Relaxed point defects in Be2Ge2As3P (C2)

Each is one defect in a periodic cell, named by the atoms that it adds and removes. Nearby atoms may have rearranged, and its site needn't be the most stable one. Unless it was free, the lattice is the bulk crystal's, which may come from another functional.

Ti in place of one Ge atom (As18Be12Ge11P6Ti), loosely relaxed in r2SCAN:
48
Lattice="5.9919 8.0244 -0.0083 5.9919 -8.0244 -0.0083 4.7479 0 -9.5721" pbc="T T T"
Be 8.949 -2.662 -8.933
Be 14.939 -0.02 -8.937
Be 8.969 2.671 -8.935
As 13.201 -1.382 -8.545
As 7.232 1.288 -8.516
As 13.222 3.963 -8.531
Ti 11.286 -5.408 -7.775
Ge 11.312 -0.077 -7.771
Ge 11.323 5.268 -7.777
P 9.498 -6.892 -7.167
P 9.555 -1.515 -7.188
P 9.553 3.843 -7.201
Ge 7.757 -5.436 -6.595
Ge 7.785 -0.086 -6.602
Ge 7.801 5.29 -6.608
As 5.886 -1.39 -5.846
As 11.852 1.289 -5.85
As 5.931 3.99 -5.823
Be 10.13 2.677 -5.464
Be 10.149 -2.679 -5.441
Be 4.159 -0.018 -5.426
As 8.365 -3.912 -4.795
As 8.361 1.441 -4.798
As 8.372 6.798 -4.785
Be 12.571 -0.004 -4.153
Be 6.583 -2.681 -4.141
Be 6.592 2.671 -4.11
As 10.832 3.978 -3.765
As 10.843 -1.384 -3.74
As 4.85 1.299 -3.73
Ge 8.942 -5.425 -2.986
Ge 8.948 -0.075 -2.99
Ge 8.944 5.272 -2.984
P 7.175 -6.86 -2.415
P 7.176 -1.496 -2.424
P 7.193 3.837 -2.39
Ge 5.407 -5.423 -1.843
Ge 5.411 -0.071 -1.818
Ge 5.415 5.263 -1.822
As 3.504 -1.368 -1.066
As 9.518 1.291 -1.066
As 3.513 3.974 -1.062
Be 7.775 -2.648 -0.698
Be 1.776 -0.002 -0.68
Be 7.787 2.666 -0.664
As 5.991 -3.881 -0.064
As 6.003 1.442 -0.009
As 5.991 6.784 -0.015

Ti in place of one Ge atom (As18Be12Ge11P6Ti, charge +2), loosely relaxed in r2SCAN:
48
Lattice="5.9919 8.0244 -0.0083 5.9919 -8.0244 -0.0083 4.7479 0 -9.5721" pbc="T T T"
As 10.564 -4.557 -8.966
Be 14.903 -0.049 -9.035
Be 9.056 -2.789 -8.854
Be 8.983 2.716 -8.931
As 7.295 1.284 -8.589
As 13.161 4.006 -8.56
As 13.157 -1.397 -8.541
Ge 11.31 -0.027 -7.807
Ge 11.281 5.33 -7.819
P 9.375 -6.718 -7.407
P 9.618 -1.529 -7.206
P 9.569 3.871 -7.177
Ti 5.637 2.034 -6.981
Ge 7.862 -0.108 -6.673
Ge 7.666 -5.349 -6.602
Ge 7.831 5.319 -6.605
As 5.88 -1.306 -5.923
As 11.838 1.299 -5.856
As 11.915 -3.892 -5.815
Be 4.142 0.071 -5.513
Be 10.13 -2.619 -5.414
Be 10.148 2.691 -5.425
As 8.345 1.459 -4.874
As 8.341 -3.85 -4.821
As 8.397 6.872 -4.834
Be 6.533 -2.656 -4.165
Be 12.574 0.018 -4.156
Be 6.586 2.732 -4.147
As 10.834 -1.336 -3.753
As 4.824 1.374 -3.801
As 4.88 -4.079 -3.653
Ge 8.902 -5.387 -3.022
Ge 8.923 -0.043 -3.046
Ge 8.982 5.291 -3.009
P 7.144 -1.471 -2.477
P 7.22 -6.891 -2.397
P 7.197 3.882 -2.438
Ge 5.401 -0.052 -1.856
Ge 5.407 5.3 -1.853
Ge 5.455 -5.519 -1.68
As 9.435 1.278 -1.102
As 3.511 3.973 -1.082
As 3.593 -1.461 -1.042
Be 7.973 -2.486 -0.806
Be 1.854 -0.074 -0.685
Be 7.78 2.714 -0.7
As 5.988 1.491 -0.055
As 5.987 6.822 -0.058

Ti in place of one Ge atom (As18Be12Ge11P6Ti, charge -2, atomic moments summing to 1.4 μB), loosely relaxed in r2SCAN:
48
Lattice="5.9919 8.0244 -0.0083 5.9919 -8.0244 -0.0083 4.7479 0 -9.5721" pbc="T T T"
Be 8.966 -2.661 -8.953
Be 14.913 -0.041 -8.907
Be 8.975 2.647 -8.948
As 7.261 1.285 -8.555
As 7.245 -4.058 -8.502
As 13.194 -1.415 -8.544
Ti 11.279 -5.425 -7.767
Ge 11.31 -0.102 -7.768
Ge 11.32 5.266 -7.772
P 9.489 -6.936 -7.164
P 9.574 -1.56 -7.179
P 9.539 3.842 -7.222
Ge 7.816 -0.076 -6.656
Ge 7.769 -5.49 -6.595
Ge 7.768 5.274 -6.566
As 5.908 -1.373 -5.854
As 11.817 1.289 -5.85
As 5.916 3.983 -5.767
Be 10.099 2.678 -5.491
Be 10.174 -2.687 -5.424
Be 4.162 -0.014 -5.432
As 8.36 -3.916 -4.803
As 8.341 1.449 -4.802
As 8.385 6.817 -4.776
Be 6.58 -2.675 -4.153
Be 12.57 0.006 -4.153
Be 6.598 2.696 -4.087
As 10.827 3.969 -3.812
As 10.842 -1.375 -3.733
As 4.866 1.312 -3.736
Ge 8.941 -5.425 -2.989
Ge 8.954 -0.038 -2.986
Ge 8.949 5.264 -2.991
P 7.158 -6.844 -2.417
P 7.184 -1.48 -2.438
P 7.205 3.823 -2.357
Ge 5.402 -5.364 -1.839
Ge 5.401 -0.07 -1.821
Ge 5.419 5.26 -1.815
As 3.486 -1.368 -1.069
As 3.506 3.974 -1.06
As 9.532 1.3 -1.047
Be 7.75 -2.647 -0.72
Be 1.781 0.016 -0.684
Be 7.81 2.673 -0.638
As 5.987 -3.841 -0.077
As 6.026 1.437 -0.008
As 5.984 6.795 -0.01

Ti in place of one Ge atom (As18Be12Ge11P6Ti, charge -1, atomic moments summing to 0.8 μB), loosely relaxed in r2SCAN:
48
Lattice="5.9919 8.0244 -0.0083 5.9919 -8.0244 -0.0083 4.7479 0 -9.5721" pbc="T T T"
Be 8.954 -2.669 -8.954
Be 14.923 -0.029 -8.93
Be 8.978 2.649 -8.94
As 13.199 -1.404 -8.551
As 7.262 1.277 -8.524
As 13.227 3.958 -8.521
Ti 11.288 -5.419 -7.783
Ge 11.317 -0.095 -7.777
Ge 11.324 5.263 -7.78
P 9.489 -6.904 -7.178
P 9.572 -1.549 -7.19
P 9.547 3.845 -7.216
Ge 7.76 -5.468 -6.595
Ge 7.808 -0.098 -6.634
Ge 7.791 5.286 -6.589
As 5.899 -1.387 -5.856
As 11.835 1.284 -5.855
As 5.951 3.972 -5.802
Be 10.114 2.671 -5.484
Be 10.175 -2.707 -5.449
Be 4.175 -0.004 -5.443
As 8.368 -3.921 -4.804
As 8.36 1.427 -4.804
As 8.394 6.811 -4.79
Be 6.583 -2.687 -4.154
Be 12.575 -0.007 -4.159
Be 6.612 2.677 -4.101
As 10.822 3.969 -3.797
As 10.849 -1.396 -3.745
As 4.864 1.306 -3.736
Ge 8.943 -5.431 -2.992
Ge 8.953 -0.078 -2.998
Ge 8.948 5.272 -2.992
P 7.17 -6.86 -2.421
P 7.18 -1.504 -2.43
P 7.207 3.828 -2.376
Ge 5.409 -5.4 -1.86
Ge 5.412 -0.076 -1.822
Ge 5.418 5.253 -1.822
As 3.494 -1.365 -1.073
As 9.532 1.288 -1.079
As 3.511 3.962 -1.062
Be 7.756 -2.666 -0.702
Be 1.776 0.012 -0.676
Be 7.805 2.661 -0.656
As 5.969 -3.881 -0.085
As 6.018 1.434 -0.013
As 5.986 6.785 -0.017

Ti in place of one Ge atom (As18Be12Ge11P6Ti, charge +1, atomic moments summing to 0.6 μB), loosely relaxed in r2SCAN:
48
Lattice="5.9919 8.0244 -0.0083 5.9919 -8.0244 -0.0083 4.7479 0 -9.5721" pbc="T T T"
As 10.714 1.476 -9.557
As 10.685 6.843 -9.523
Be 8.884 -2.931 -9.315
Be 8.955 2.743 -8.968
Be 14.831 0.022 -8.921
As 12.997 -1.311 -8.512
As 7.204 1.441 -8.49
As 13.188 3.964 -8.515
Ti 11.117 -5.298 -7.854
Ge 10.978 -0.059 -7.671
Ge 11.353 5.343 -7.75
P 9.473 -6.904 -7.178
P 9.56 3.924 -7.24
P 10.326 -3.162 -7.021
Ge 8.054 0.038 -6.73
Ge 7.754 -5.456 -6.592
Ge 7.845 5.403 -6.645
As 6.097 -1.29 -5.908
As 6.102 3.895 -5.851
As 11.775 1.344 -5.841
Be 4.255 0.043 -5.45
Be 10.096 2.774 -5.488
Be 10.197 -2.879 -4.979
As 8.352 1.539 -4.816
As 8.437 6.867 -4.81
As 8.307 -3.981 -4.685
Be 6.595 -2.601 -4.16
Be 12.598 0.037 -4.206
Be 6.563 2.678 -3.967
As 10.817 4.062 -3.843
As 10.85 -1.291 -3.695
As 4.831 1.331 -3.702
Ge 8.902 -0.004 -3.01
Ge 8.937 5.323 -2.984
Ge 8.915 -5.457 -2.887
P 7.158 -6.904 -2.421
P 7.159 -1.439 -2.437
P 7.177 3.909 -2.337
Ge 5.38 -5.458 -2.015
Ge 5.393 -0.034 -1.794
Ge 5.398 5.335 -1.771
As 9.482 -3.977 -1.051
As 9.5 1.332 -1.101
As 3.461 -1.295 -1.033
Be 7.749 -2.583 -0.72
Be 1.712 0.081 -0.599
Be 7.772 2.683 -0.644
As 5.993 -3.907 -0.307

Ti in place of one Ge atom (As18Be12Ge11P6Ti), relaxed in HSE06:
48
Lattice="5.9919 8.0244 -0.0083 5.9919 -8.0244 -0.0083 4.7479 0 -9.5721" pbc="T T T"
Be 8.953 -2.667 -8.933
Be 14.94 -0.017 -8.934
Be 8.967 2.672 -8.934
As 13.203 -1.38 -8.548
As 7.223 1.3 -8.517
As 13.223 3.965 -8.533
Ti 11.281 -5.412 -7.774
Ge 11.314 -0.074 -7.772
Ge 11.322 5.269 -7.774
P 9.508 -6.887 -7.17
P 9.556 -1.516 -7.19
P 9.553 3.84 -7.199
Ge 7.762 -5.436 -6.599
Ge 7.783 -0.085 -6.609
Ge 7.798 5.286 -6.614
As 5.888 -1.389 -5.844
As 11.854 1.29 -5.847
As 5.923 3.979 -5.832
Be 10.131 2.677 -5.46
Be 10.15 -2.682 -5.448
Be 4.161 -0.015 -5.428
As 8.366 -3.912 -4.797
As 8.36 1.439 -4.803
As 8.374 6.797 -4.79
Be 12.572 -0.005 -4.152
Be 6.586 -2.679 -4.139
Be 6.593 2.671 -4.116
As 10.834 3.979 -3.765
As 10.843 -1.387 -3.747
As 4.852 1.299 -3.734
Ge 8.944 -5.425 -2.986
Ge 8.949 -0.072 -2.99
Ge 8.943 5.274 -2.983
P 7.178 -6.859 -2.414
P 7.177 -1.495 -2.418
P 7.191 3.836 -2.392
Ge 5.409 -5.424 -1.84
Ge 5.406 -0.072 -1.817
Ge 5.414 5.265 -1.822
As 3.498 -1.368 -1.059
As 9.516 1.293 -1.062
As 3.511 3.973 -1.059
Be 7.774 -2.652 -0.693
Be 1.771 0.002 -0.674
Be 7.785 2.668 -0.664
As 5.999 -3.891 -0.049
As 6.002 1.443 -0.01
As 5.99 6.784 -0.012

Ti in place of one Ge atom (As18Be12Ge11P6Ti, charge -1, atomic moments summing to 0.8 μB), relaxed in HSE06:
48
Lattice="5.9919 8.0244 -0.0083 5.9919 -8.0244 -0.0083 4.7479 0 -9.5721" pbc="T T T"
Be 8.959 -2.67 -8.96
Be 14.916 -0.031 -8.927
Be 8.98 2.646 -8.941
As 13.194 -1.411 -8.559
As 7.262 1.285 -8.525
As 13.228 3.96 -8.522
Ti 11.287 -5.423 -7.771
Ge 11.318 -0.095 -7.776
Ge 11.323 5.264 -7.775
P 9.479 -6.911 -7.179
P 9.575 -1.551 -7.19
P 9.546 3.842 -7.214
Ge 7.76 -5.47 -6.601
Ge 7.809 -0.099 -6.646
Ge 7.788 5.285 -6.596
As 5.902 -1.382 -5.855
As 11.836 1.284 -5.85
As 5.955 3.969 -5.799
Be 10.181 -2.711 -5.451
Be 10.114 2.67 -5.482
Be 4.17 -0.002 -5.443
As 8.371 -3.926 -4.809
As 8.357 1.424 -4.814
As 8.396 6.806 -4.795
Be 6.588 -2.685 -4.156
Be 12.578 -0.009 -4.156
Be 6.615 2.684 -4.101
As 10.846 -1.397 -3.75
As 10.826 3.969 -3.8
As 4.869 1.307 -3.74
Ge 8.946 -5.431 -2.992
Ge 8.954 -0.072 -2.999
Ge 8.949 5.274 -2.991
P 7.169 -6.854 -2.42
P 7.182 -1.502 -2.429
P 7.207 3.83 -2.371
Ge 5.407 -5.396 -1.858
Ge 5.409 -0.076 -1.824
Ge 5.418 5.259 -1.819
As 3.485 -1.361 -1.069
As 9.53 1.289 -1.076
As 3.51 3.961 -1.06
Be 7.748 -2.676 -0.704
Be 1.773 0.019 -0.67
Be 7.806 2.663 -0.653
As 5.972 -3.888 -0.077
As 6.023 1.435 -0.015
As 5.986 6.787 -0.01

Ti in place of one Ge atom (As18Be12Ge11P6Ti, charge -2, atomic moments summing to 1.5 μB), relaxed in HSE06:
48
Lattice="5.9919 8.0244 -0.0083 5.9919 -8.0244 -0.0083 4.7479 0 -9.5721" pbc="T T T"
As 10.731 6.795 -9.573
Be 8.973 -2.662 -8.962
Be 14.905 -0.037 -8.898
Be 8.972 2.638 -8.943
As 13.187 -1.421 -8.552
As 7.264 1.278 -8.564
As 7.248 -4.061 -8.496
Ti 11.276 -5.424 -7.764
Ge 11.315 -0.098 -7.77
Ge 11.318 5.264 -7.769
P 9.472 -6.947 -7.15
P 9.577 -1.557 -7.179
P 9.529 3.847 -7.217
Ge 7.812 -0.081 -6.678
Ge 7.774 -5.494 -6.594
Ge 7.757 5.277 -6.568
As 5.907 -1.37 -5.858
As 11.823 1.292 -5.846
As 5.921 3.991 -5.756
Be 10.101 2.677 -5.491
Be 10.183 -2.687 -5.426
Be 4.156 -0.01 -5.424
As 8.367 -3.925 -4.806
As 8.339 1.446 -4.823
As 8.392 6.807 -4.776
Be 6.586 -2.675 -4.16
Be 12.574 0.004 -4.148
Be 6.606 2.709 -4.088
As 10.826 3.966 -3.815
As 10.835 -1.372 -3.734
As 4.87 1.316 -3.735
Ge 8.942 -5.427 -2.987
Ge 8.951 -0.029 -2.993
Ge 8.947 5.262 -2.988
P 7.159 -6.839 -2.414
P 7.19 -1.478 -2.439
P 7.204 3.827 -2.346
Ge 5.407 -5.358 -1.841
Ge 5.404 -0.07 -1.819
Ge 5.413 5.266 -1.81
As 3.479 -1.364 -1.072
As 9.537 1.306 -1.053
As 3.503 3.967 -1.056
Be 7.739 -2.658 -0.723
Be 1.781 0.016 -0.679
Be 7.812 2.673 -0.631
As 5.987 -3.843 -0.086
As 6.029 1.439 -0.007

Ti in place of one Ge atom (As18Be12Ge11P6Ti, charge +2), loosely relaxed in HSE06:
48
Lattice="5.9919 8.0244 -0.0083 5.9919 -8.0244 -0.0083 4.7479 0 -9.5721" pbc="T T T"
Be 14.876 -0.025 -9.064
Be 8.977 2.714 -8.922
As 10.491 -4.719 -8.843
Be 9.017 -2.806 -8.833
As 7.272 1.302 -8.591
As 13.139 4.047 -8.569
As 13.179 -1.375 -8.53
Ge 11.314 -0.02 -7.814
Ge 11.259 5.351 -7.835
P 9.406 -6.517 -7.595
P 9.638 -1.544 -7.209
P 9.57 3.876 -7.177
Ti 5.709 1.929 -6.861
Ge 7.889 -0.109 -6.705
Ge 7.637 -5.325 -6.631
Ge 7.818 5.302 -6.612
As 5.896 -1.292 -5.937
As 11.845 1.293 -5.854
As 11.907 -3.923 -5.822
Be 10.136 -2.641 -5.426
Be 4.162 -0.014 -5.386
Be 10.16 2.694 -5.425
As 8.343 1.46 -4.904
As 8.332 -3.848 -4.833
As 8.387 6.829 -4.813
Be 12.581 0.012 -4.161
Be 6.536 -2.667 -4.149
Be 6.598 2.752 -4.149
As 10.836 -1.339 -3.775
As 4.825 1.398 -3.792
As 4.892 -4.091 -3.633
Ge 8.92 -0.04 -3.073
Ge 8.883 -5.374 -3.023
Ge 8.991 5.271 -2.988
P 7.147 -1.458 -2.489
P 7.213 -6.893 -2.396
P 7.193 3.877 -2.425
Ge 5.391 -0.052 -1.856
Ge 5.409 5.307 -1.863
Ge 5.445 -5.533 -1.653
As 9.424 1.278 -1.138
As 3.514 3.981 -1.083
As 3.598 -1.465 -1.03
Be 8.055 -2.41 -0.833
Be 1.857 -0.067 -0.678
Be 7.767 2.718 -0.695
As 5.985 1.493 -0.061
As 5.97 6.847 -0.074

Ti in place of one Ge atom (As18Be12Ge11P6Ti, charge +1, atomic moments summing to 0.5 μB), loosely relaxed in HSE06:
48
Lattice="5.9919 8.0244 -0.0083 5.9919 -8.0244 -0.0083 4.7479 0 -9.5721" pbc="T T T"
As 10.712 1.469 -9.57
As 10.685 6.846 -9.526
Be 8.861 -2.92 -9.336
Be 8.959 2.747 -8.969
Be 14.831 0.015 -8.923
As 12.996 -1.311 -8.512
As 7.193 1.457 -8.513
As 13.19 3.964 -8.512
Ti 11.114 -5.295 -7.842
Ge 11.352 5.345 -7.755
Ge 10.968 -0.065 -7.675
P 9.484 -6.91 -7.183
P 9.578 3.908 -7.236
P 10.345 -3.142 -7.003
Ge 8.027 0.051 -6.733
Ge 7.871 5.398 -6.661
Ge 7.758 -5.461 -6.599
As 6.08 -1.297 -5.903
As 6.119 3.883 -5.868
As 11.783 1.337 -5.836
Be 10.107 2.773 -5.474
Be 4.246 0.031 -5.449
Be 10.19 -2.883 -4.966
As 8.354 1.548 -4.813
As 8.423 6.857 -4.811
As 8.305 -3.984 -4.698
Be 6.595 -2.607 -4.16
Be 12.595 0.034 -4.198
Be 6.561 2.675 -3.962
As 10.824 4.06 -3.824
As 10.85 -1.288 -3.691
As 4.826 1.327 -3.707
Ge 8.901 0.003 -3.004
Ge 8.935 5.323 -2.986
Ge 8.915 -5.454 -2.895
P 7.157 -6.896 -2.421
P 7.167 -1.446 -2.438
P 7.179 3.909 -2.337
Ge 5.387 -5.449 -1.988
Ge 5.402 -0.038 -1.805
Ge 5.402 5.334 -1.771
As 9.483 -3.977 -1.056
As 9.5 1.338 -1.09
As 3.458 -1.279 -1.05
Be 7.747 -2.585 -0.718
Be 1.709 0.082 -0.604
Be 7.768 2.685 -0.641
As 5.985 -3.895 -0.283
